Relaxed surfaces of Be2Zn3S5 (P21)

Miller indices refer to the conventional cell with roughly a = 6.3 Å, b = 6.0 Å, c = 9.7 Å, beta = 109.0°. A slab's termination, or an adsorbate's site, needn't be the most stable one. Unless it was free, the lattice is the bulk crystal's, which may come from another functional.

A (001) slab (8 Be, 20 S and 12 Zn atoms), relaxed in r2SCAN with the first 16 atoms held:
40
Lattice="6.0117 0 0 0 6.2997 0 0 0 30.7048" pbc="T T F"
S 0.682 0.429 12.479
Zn 6.002 2.645 12.523
Zn 2.996 0.499 12.653
S 3.688 2.715 12.697
S 0.888 3.6 14.432
Be 2.995 3.636 14.463
Zn 6.001 5.73 14.469
S 3.673 5.661 14.573
S 3.676 2.506 16.132
Be 3.018 0.477 16.261
Zn 6.005 2.585 16.314
S 0.876 0.43 16.378
Zn 2.999 3.703 18.024
S 3.882 5.858 17.96
Be 0.012 5.811 18.077
S 0.67 3.782 18.206
S 3.626 5.696 6.894
S 0.889 3.538 7.156
Be 2.823 3.97 7.537
Zn 5.77 5.45 7.507
Zn 2.989 0.554 8.787
S 3.879 2.715 8.78
Be 0.043 2.683 8.86
S 0.661 0.636 9.031
S 0.663 3.779 10.604
Zn 2.995 3.719 10.721
Be 5.996 5.813 10.722
S 3.883 5.859 10.727
S 0.659 0.618 19.783
Zn 2.992 0.566 19.852
S 3.883 2.702 19.918
Be 5.996 2.653 19.86
S 0.674 3.572 21.629
Zn 0.025 5.802 21.774
Zn 2.992 3.638 21.878
S 3.686 5.864 21.861
Be 2.768 0.819 23.203
Zn 5.754 2.23 23.242
S 0.887 0.372 23.728
S 3.615 2.54 23.805

A (10-1) slab (8 Be, 20 S and 12 Zn atoms), relaxed in r2SCAN:
40
Lattice="6.0117 0 0 0 9.6863 0 0 0 25.3696" pbc="T T F"
S 3.649 3.677 6.929
S 0.93 1.601 7.359
Zn 5.802 3.528 7.488
Be 2.805 2.118 7.868
S 3.926 7.325 8.174
Zn 3.099 5.221 8.563
S 0.732 5.31 8.627
Be 5.777 7.089 8.817
Zn 0.044 0.978 9.388
S 3.707 1.169 9.47
Zn 3.056 8.615 9.847
S 0.7 8.483 9.997
S 3.719 4.391 10.712
Zn 0.03 4.524 10.756
S 0.921 2.415 11.032
Be 3.036 2.415 11.067
Be 0.035 7.966 11.975
S 3.905 8.062 11.978
Zn 3.038 5.926 12.322
S 0.704 5.993 12.431
S 3.709 1.649 12.939
Zn 0.032 1.716 13.047
S 0.899 9.266 13.391
Be 3.041 9.361 13.395
Be 0.03 5.227 14.302
S 3.926 5.226 14.338
Zn 3.036 3.118 14.614
S 0.713 3.251 14.657
S 3.705 8.845 15.372
Zn 0.05 8.713 15.523
S 0.701 6.472 15.9
Zn 3.05 6.664 15.981
Be 2.771 0.553 16.553
S 3.738 2.332 16.743
Zn 0.093 2.42 16.807
S 0.921 0.317 17.195
Be 5.81 5.523 17.502
Zn 2.796 4.113 17.881
S 3.936 6.041 18.01
S 0.643 3.965 18.44

A (001) slab (8 Be, 20 S and 12 Zn atoms), relaxed in r2SCAN with the first 16 atoms held:
40
Lattice="6.0117 0 0 0 6.2997 0 0 0 30.5279" pbc="T T F"
S 0.667 3.783 12.302
Zn 2.995 3.714 12.407
S 3.893 5.844 12.443
Be 6.001 5.808 12.412
S 0.682 0.429 14.179
Zn 6.002 2.645 14.222
Zn 2.996 0.499 14.353
S 3.688 2.715 14.396
S 0.888 3.6 16.132
Be 2.995 3.636 16.163
Zn 6.001 5.73 16.168
S 3.673 5.661 16.272
S 3.676 2.506 17.831
Be 3.018 0.477 17.961
Zn 6.005 2.585 18.013
S 0.876 0.43 18.078
S 0.882 0.383 6.826
S 3.607 2.554 7.038
Be 2.761 0.756 7.421
Zn 5.796 2.245 7.4
Be 3.012 3.611 8.744
S 3.669 5.667 8.652
Zn 0.018 5.749 8.753
S 0.862 3.583 8.922
S 3.874 2.723 10.493
Zn 2.998 0.563 10.577
Be 0.008 2.667 10.631
S 0.662 0.627 10.722
Zn 2.999 3.707 19.704
S 3.874 5.87 19.674
Be 0.011 5.812 19.767
S 0.666 3.775 19.914
S 0.66 0.616 21.477
Zn 3.001 0.547 21.647
Be 0.001 2.666 21.639
S 3.884 2.69 21.6
Zn 5.727 5.495 23.03
Zn 2.758 3.988 23.099
S 0.618 3.478 23.458
S 3.636 5.957 23.684

A (100) slab (8 Be, 20 S and 12 Zn atoms), relaxed in r2SCAN:
40
Lattice="6.0117 0 0 0 9.6901 0 0 0 25.0202" pbc="T T F"
S 3.919 4.845 6.82
Be 5.785 5.105 7.468
S 0.651 6.915 7.489
Zn 2.855 6.581 7.74
S 3.638 1.176 8.01
Zn 3.097 3.366 8.399
S 0.731 3.532 8.38
Zn 5.775 1.462 8.502
Be 0.044 7.639 9.349
S 3.907 7.778 9.388
Be 3.058 0.038 9.641
S 0.903 9.56 9.667
Zn 0.034 4.242 10.538
S 3.725 4.094 10.587
Zn 3.043 6.292 10.979
S 0.709 6.42 11.003
S 3.717 0.775 11.562
Zn 0.034 0.607 11.717
S 0.935 2.73 12.027
Be 3.05 2.733 12.057
Be 0.044 6.957 12.963
S 3.941 6.961 12.993
Zn 3.04 9.083 13.303
S 0.711 8.915 13.458
S 3.715 3.27 14.018
Zn 0.037 3.398 14.041
S 0.719 5.596 14.433
Zn 3.04 5.448 14.482
S 3.909 0.13 15.353
Be 0.052 9.652 15.379
S 0.901 1.913 15.632
Be 3.05 2.051 15.671
Zn 2.77 8.228 16.518
S 3.737 6.158 16.64
Zn 0.091 6.324 16.621
S 0.632 8.514 17.01
Zn 5.86 3.109 17.28
S 3.657 2.775 17.531
Be 2.779 4.586 17.552
S 0.913 4.845 18.201

A (301) slab (24 Be, 60 S and 36 Zn atoms), relaxed in r2SCAN:
120
Lattice="6.0117 0 0 0 31.6867 0 0 0 23.3655" pbc="T T F"
S 0.659 15.395 6.824
S 0.946 2.633 6.918
S 3.685 0.549 6.952
S 3.935 6.841 6.978
S 3.665 12.935 7.059
S 3.952 19.679 7.095
S 0.942 21.49 7.064
S 3.681 25.701 7.09
S 0.674 28.274 7.096
S 0.654 9.005 7.256
Zn 5.841 0.784 7.521
Be 2.822 2.266 7.53
Zn 5.815 13.412 7.466
Zn 2.746 14.931 7.475
Zn 5.804 26.249 7.501
Zn 2.787 27.704 7.536
Be 5.807 7.216 7.582
Zn 2.855 8.715 7.565
Be 5.89 19.893 7.636
Be 2.889 21.322 7.577
Zn 0.057 3.616 8.8
Zn 3.06 5.758 8.811
S 0.717 5.858 8.803
Zn 0.026 16.389 8.807
S 3.717 22.731 8.833
S 0.916 24.77 8.839
Be 3.041 24.759 8.843
S 3.712 3.509 8.929
S 0.899 11.993 8.912
Be 3.059 12.112 8.875
Zn 3.056 18.545 8.889
Zn 0.053 22.617 8.869
Be 0.046 29.079 8.924
Zn 3.045 31.221 8.921
Be 0.047 10.049 8.961
S 3.907 10.167 8.994
S 3.715 16.308 9.034
S 0.711 18.629 9.027
S 3.93 29.073 8.969
S 0.713 31.099 9.151
S 3.708 13.229 10.612
S 0.727 28.012 10.641
S 0.913 2.481 10.711
S 0.916 15.258 10.665
S 3.714 25.664 10.701
S 3.924 0.665 10.801
Be 3.06 2.605 10.763
S 3.718 6.791 10.832
Zn 0.027 6.919 10.78
Zn 3.029 9.024 10.843
S 0.698 9.157 10.812
Zn 0.033 13.109 10.782
Be 3.031 15.248 10.75
S 3.928 19.548 10.821
Be 0.028 19.564 10.847
Zn 3.038 21.691 10.839
Zn 0.038 25.773 10.753
Zn 3.053 27.909 10.794
Be 0.059 0.542 10.852
S 0.704 21.586 10.917
S 3.709 3.718 12.448
Zn 0.032 3.613 12.526
Be 3.034 5.74 12.518
S 0.922 5.756 12.545
Zn 0.023 16.28 12.522
S 0.712 18.513 12.534
Be 3.065 24.762 12.513
Be 0.025 10.056 12.615
Zn 3.039 12.195 12.583
S 3.704 16.147 12.554
Zn 3.033 18.384 12.585
Be 0.054 22.698 12.602
S 0.918 24.639 12.565
Zn 0.047 29.082 12.571
Zn 3.044 31.217 12.612
S 3.922 10.046 12.7
S 3.919 22.823 12.654
S 3.733 28.978 12.725
S 0.709 31.326 12.664
S 0.703 12.075 12.754
S 3.718 25.892 14.215
S 3.717 6.675 14.339
S 0.709 8.996 14.331
S 0.901 15.137 14.372
Be 3.053 15.255 14.404
S 0.707 21.795 14.436
Zn 0.039 25.769 14.444
S 0.924 27.918 14.396
Be 3.052 27.912 14.442
Be 0.035 0.545 14.522
S 3.922 0.534 14.526
S 0.711 2.573 14.532
Zn 3.059 2.687 14.497
Zn 0.051 6.759 14.476
Be 0.053 13.192 14.491
S 3.905 13.311 14.454
Zn 3.032 8.915 14.559
S 3.723 19.446 14.563
Zn 0.054 19.545 14.555
Zn 3.063 21.688 14.565
Be 2.885 5.411 15.73
Be 5.894 3.982 15.788
Zn 5.861 16.589 15.8
Be 2.801 18.088 15.784
Be 5.828 23.038 15.836
Zn 2.835 24.52 15.844
Zn 5.793 29.287 15.829
Zn 5.752 10.372 15.891
Zn 2.809 11.892 15.899
Zn 2.799 30.741 15.865
S 3.66 16.299 16.109
S 3.948 3.814 16.301
S 0.947 5.625 16.27
S 0.66 12.369 16.307
S 3.68 28.716 16.27
S 0.676 31.289 16.275
S 0.929 18.463 16.388
S 3.952 22.671 16.447
S 0.679 24.755 16.414
S 3.665 9.909 16.541

A (20-1) slab (16 Be, 40 S and 24 Zn atoms), relaxed in r2SCAN:
80
Lattice="6.0117 0 0 0 18.3237 0 0 0 24.6676" pbc="T T F"
S 3.617 1.04 6.904
S 3.615 11.741 6.911
S 3.621 4.481 6.995
S 3.896 15.589 6.957
S 3.904 8.369 7.109
Zn 5.725 0.872 7.517
Zn 5.743 11.846 7.469
Zn 5.74 4.632 7.556
Be 5.744 15.573 7.613
Be 5.795 8.292 7.661
S 0.911 2.745 8.004
Be 3.07 2.727 8.004
S 0.902 9.961 8.034
Be 3.116 10.068 8.039
Zn 3.094 13.698 7.988
S 0.724 13.838 8.017
Zn 3.093 6.446 8.069
Zn 3.086 17.443 8.051
S 0.717 6.568 8.275
S 0.705 17.265 8.268
S 3.708 2.611 10.098
S 3.714 10.195 10.131
Zn 0.028 2.706 10.198
S 3.928 6.423 10.284
Be 0.018 6.453 10.322
Zn 0.028 10.021 10.252
S 3.723 13.646 10.283
Zn 0.026 13.802 10.284
Be 0.039 17.413 10.32
S 3.914 17.525 10.295
S 0.919 0.8 11.186
Be 3.07 0.911 11.201
Zn 3.048 4.522 11.242
S 0.727 4.683 11.2
S 0.937 11.905 11.224
Be 3.052 11.882 11.224
Zn 3.052 8.297 11.313
Zn 3.048 15.621 11.301
S 0.717 8.125 11.424
S 0.715 15.72 11.407
S 3.723 1.043 13.243
S 3.721 11.772 13.261
Zn 0.047 0.87 13.355
Zn 0.042 4.646 13.426
Zn 0.042 11.871 13.366
Be 0.046 15.609 13.443
S 3.943 15.586 13.444
S 3.733 4.485 13.468
Be 0.064 8.257 13.466
S 3.925 8.368 13.482
Be 3.024 2.715 14.346
Be 3.045 10.078 14.347
S 0.922 2.745 14.383
S 0.909 9.967 14.373
Zn 3.032 13.689 14.383
S 0.718 13.846 14.385
Zn 3.034 17.471 14.416
Zn 3.034 6.462 14.47
S 0.708 17.296 14.536
S 0.702 6.557 14.569
S 3.723 2.599 16.392
S 3.711 10.226 16.399
Zn 0.087 2.722 16.598
Zn 0.08 10.049 16.616
Be 0.11 17.424 16.628
S 3.908 17.53 16.634
Be 0.064 6.441 16.663
S 3.916 6.423 16.663
S 3.73 13.653 16.651
Zn 0.088 13.794 16.68
Be 2.79 0.876 17.007
Zn 2.734 4.536 17.112
Be 2.738 11.918 17.055
Zn 2.719 8.296 17.151
Zn 2.737 15.646 17.199
S 0.898 0.799 17.559
S 0.615 4.687 17.672
S 0.89 11.903 17.71
S 0.611 8.128 17.763
S 0.609 15.75 17.756

A (10-2) slab (12 Be, 30 S and 18 Zn atoms), relaxed in r2SCAN:
60
Lattice="6.0117 0 0 0 13.1576 0 0 0 26.9236" pbc="T T F"
S 0.912 1.58 6.824
Be 2.789 1.699 7.487
S 3.671 3.51 7.504
S 0.912 11.102 7.681
Zn 5.842 3.175 7.952
S 3.71 0.011 8.31
Be 2.75 11.343 8.345
Zn 0.095 13.15 8.285
S 0.637 7.409 8.688
Zn 0.087 9.597 9.202
Zn 2.746 7.764 9.262
S 3.727 9.836 9.377
Zn 3.028 4.106 9.632
S 0.697 4.127 9.854
Be 0.058 6.15 10.237
S 3.907 6.151 10.38
Zn 3.026 0.554 10.531
S 0.707 0.701 10.507
Be 0.031 2.586 11.184
S 3.926 2.574 11.166
S 0.917 10.209 11.339
Be 3.021 10.179 11.403
S 3.727 12.066 11.999
Zn 0.038 12.237 12.026
S 0.906 6.605 12.144
Be 3.047 6.653 12.266
S 3.706 8.637 12.707
Zn 0.028 8.66 12.793
S 0.708 2.931 13.165
Zn 3.036 3.123 13.231
Zn 0.03 5.106 13.692
S 3.714 5.298 13.759
Zn 3.034 12.727 14.13
S 0.7 12.75 14.217
Be 0.041 1.576 14.658
S 3.912 1.625 14.78
Zn 3.044 9.15 14.897
S 0.721 9.321 14.925
Be 0.015 11.208 15.52
S 3.922 11.178 15.585
Be 3.037 5.644 15.74
S 0.921 5.655 15.758
S 3.713 7.528 16.416
Zn 0.02 7.675 16.392
S 0.901 2.079 16.544
Be 3.064 2.079 16.687
S 3.703 4.103 17.069
Zn 0.022 4.123 17.292
S 0.721 11.551 17.547
Zn 5.752 0.465 17.661
Zn 3.093 11.79 17.722
S 3.643 0.82 18.236
S 0.704 8.218 18.614
Zn 3.101 8.237 18.639
Be 5.756 10.044 18.579
Zn 2.836 5.054 18.972
S 3.918 10.285 19.242
S 0.665 4.719 19.42
Be 5.795 6.53 19.437
S 3.917 6.649 20.1

A (102) slab (16 Be, 40 S and 24 Zn atoms), relaxed in r2SCAN:
80
Lattice="6.0117 0 0 0 18.2252 0 0 0 24.7778" pbc="T T F"
S 0.619 0.005 6.803
S 0.616 3.889 6.928
S 0.902 14.535 6.935
S 0.9 10.813 7.123
S 0.612 7.384 7.197
Zn 2.71 3.721 7.562
Zn 2.774 7.426 7.578
Be 2.799 10.976 7.632
Be 2.742 14.526 7.621
Zn 2.678 18.16 7.571
Zn 0.068 1.906 7.974
S 3.723 12.769 8.043
Be 0.066 5.56 8.073
S 3.922 5.551 8.141
Be 0.115 9.182 8.144
S 3.919 9.321 8.098
Zn 0.114 12.73 8.105
Zn 0.085 16.363 8.052
S 3.736 1.828 8.297
S 3.712 16.238 8.26
S 0.72 5.455 10.118
S 0.915 1.758 10.196
S 0.71 9.307 10.22
Be 3.019 1.765 10.315
Zn 3.034 5.417 10.329
Zn 3.032 9.197 10.304
Zn 3.031 12.848 10.328
S 0.902 16.271 10.308
Be 3.041 16.373 10.313
S 0.705 12.819 10.43
S 3.706 18.189 11.197
Zn 0.038 3.579 11.304
Zn 0.049 7.346 11.264
Be 0.049 11.007 11.314
Be 0.061 14.633 11.342
S 3.924 14.742 11.31
Zn 0.034 18.169 11.329
S 3.716 3.466 11.4
S 3.948 11.014 11.377
S 3.742 7.31 11.461
S 0.737 10.915 13.317
Zn 3.039 0.056 13.449
Be 3.067 3.592 13.436
S 0.942 7.211 13.401
S 0.71 14.759 13.378
S 0.918 3.484 13.468
Be 3.055 7.218 13.464
Zn 3.055 10.879 13.514
Zn 3.044 14.646 13.474
S 0.7 0.036 13.581
S 3.711 5.406 14.348
Zn 0.025 5.377 14.45
Zn 0.029 12.808 14.449
Be 0.035 1.852 14.465
S 3.908 1.955 14.47
Zn 0.026 9.029 14.473
Be 0.014 16.46 14.463
S 3.716 8.919 14.558
S 3.921 16.467 14.582
S 3.726 12.77 14.66
S 0.706 1.987 16.517
S 0.73 16.398 16.48
Be 3.12 9.043 16.634
S 0.916 12.674 16.636
Zn 3.091 1.863 16.726
S 0.717 5.456 16.735
Zn 3.119 5.495 16.673
S 0.913 8.904 16.68
Be 3.072 12.665 16.705
Zn 3.074 16.319 16.804
Be 5.805 7.25 17.146
Zn 5.684 0.065 17.207
Be 5.748 3.699 17.157
Zn 5.78 10.799 17.2
Zn 5.716 14.504 17.216
S 3.618 10.841 17.581
S 3.906 7.412 17.655
S 3.908 3.69 17.843
S 3.622 14.336 17.85
S 3.625 18.22 17.975

A (101) slab (12 Be, 30 S and 18 Zn atoms), relaxed in r2SCAN with the first 22 atoms held:
60
Lattice="6.0117 0 0 0 13.166 0 0 0 26.962" pbc="T T F"
S 3.688 2.804 11.224
Zn 2.999 8.448 11.354
S 0.67 8.379 11.54
S 3.893 6.41 11.999
Be 6.001 6.406 11.952
Be 3.018 11.882 12.226
S 0.876 11.767 12.278
S 3.882 10.04 12.807
Be 0.012 9.926 12.859
S 0.888 2.231 13.086
Be 2.995 2.236 13.134
S 3.676 0.263 13.546
Zn 6.005 0.193 13.732
S 0.682 5.837 13.861
Zn 2.996 5.767 14.034
S 3.673 3.614 14.622
Zn 6.001 3.736 14.595
S 0.667 9.552 14.848
Zn 2.995 9.43 14.874
Zn 6.002 7.399 15.435
S 3.688 7.329 15.608
Zn 2.999 12.973 15.738
S 0.599 3.917 7.122
S 3.891 1.779 7.498
Zn 2.789 3.726 7.499
S 0.862 7.258 7.829
Be 5.772 2.295 7.956
Be 2.766 7.264 8.345
Be 0.068 5.453 8.449
S 3.874 5.544 8.411
S 0.875 10.903 8.55
S 3.699 8.922 9.149
Be 2.729 10.74 9.192
Zn 0.089 8.864 9.265
S 0.674 1.306 9.495
Zn 3.016 1.249 9.559
Zn 0.02 12.294 10.137
S 3.67 12.251 10.232
Zn 2.984 4.901 10.524
S 0.66 5.032 10.481
Zn 6.006 2.884 11.075
S 0.661 12.915 15.914
Be 5.99 10.949 16.316
S 3.877 10.93 16.412
S 0.873 3.121 16.657
Be 3.023 3.307 16.653
S 3.861 1.417 17.215
Be 0.004 1.283 17.287
S 0.886 6.769 17.523
Zn 5.758 4.814 17.644
Be 3.04 6.749 17.578
S 3.592 4.769 18.021
S 0.689 10.407 18.26
Zn 5.685 8.401 18.524
Zn 3.034 10.243 18.537
Zn 2.766 0.412 18.976
S 3.591 8.084 19.1
S 0.618 0.991 19.254
Zn 5.682 12.138 19.39
S 3.606 11.841 20.128

A (10-3) slab (16 Be, 40 S and 24 Zn atoms), relaxed in r2SCAN:
80
Lattice="6.0117 0 0 0 18.2152 0 0 0 24.8087" pbc="T T F"
S 0.898 2.721 6.9
S 0.893 6.442 6.911
S 0.608 10.194 7.014
S 0.624 17.099 6.989
S 0.607 13.644 7.219
Zn 2.727 9.991 7.543
Be 2.738 2.776 7.591
Be 2.741 6.331 7.561
Zn 2.72 17.32 7.636
Zn 2.755 13.675 7.674
Zn 0.084 0.883 8.003
Zn 0.092 4.583 7.977
S 3.706 4.556 7.99
S 3.733 8.037 8.122
Zn 0.093 8.232 8.104
S 3.722 1.075 8.236
Be 0.068 11.847 8.158
S 3.92 11.805 8.202
Be 0.095 15.443 8.159
S 3.915 15.506 8.357
S 0.919 0.973 10.224
S 0.713 11.694 10.231
S 0.917 15.507 10.155
Be 3.021 0.93 10.283
Zn 3.023 4.556 10.275
S 0.712 4.716 10.286
Be 3.053 15.541 10.32
S 0.704 8.202 10.425
Zn 3.032 8.205 10.388
Zn 3.041 11.863 10.394
S 3.713 17.35 11.2
S 3.731 2.617 11.308
Zn 0.05 13.669 11.27
Zn 0.036 17.34 11.274
Zn 0.041 2.777 11.365
S 3.945 6.347 11.391
Be 0.048 6.398 11.36
Be 0.071 10.004 11.352
S 3.729 13.843 11.423
S 3.935 10.032 11.508
S 0.929 10.064 13.301
S 0.724 6.253 13.386
S 0.939 13.749 13.418
Be 3.053 13.698 13.449
Zn 3.047 17.319 13.443
Zn 3.042 2.756 13.535
Zn 3.055 6.427 13.538
Be 3.077 10.092 13.456
S 0.725 17.479 13.501
S 0.707 2.746 13.609
Zn 0.035 8.233 14.415
Zn 0.026 11.891 14.421
S 3.71 11.894 14.384
Be 0.015 0.95 14.526
Be 0.047 4.555 14.489
S 3.717 15.38 14.522
Zn 0.017 15.541 14.534
S 3.925 0.908 14.584
S 3.719 8.402 14.577
S 3.923 4.589 14.654
S 0.91 4.59 16.452
S 0.717 0.806 16.573
S 0.914 8.291 16.607
Be 3.101 4.653 16.65
Be 3.074 8.249 16.65
Zn 3.099 11.864 16.705
S 0.727 12.059 16.687
Zn 3.09 0.998 16.806
S 0.7 15.54 16.818
Zn 3.098 15.513 16.832
Zn 5.761 6.421 17.134
Zn 5.726 2.776 17.173
Be 5.747 13.765 17.247
Be 5.744 17.32 17.218
Zn 5.733 10.105 17.266
S 3.613 6.452 17.59
S 3.63 2.997 17.82
S 3.614 9.903 17.794
S 3.899 13.654 17.898
S 3.904 17.375 17.909
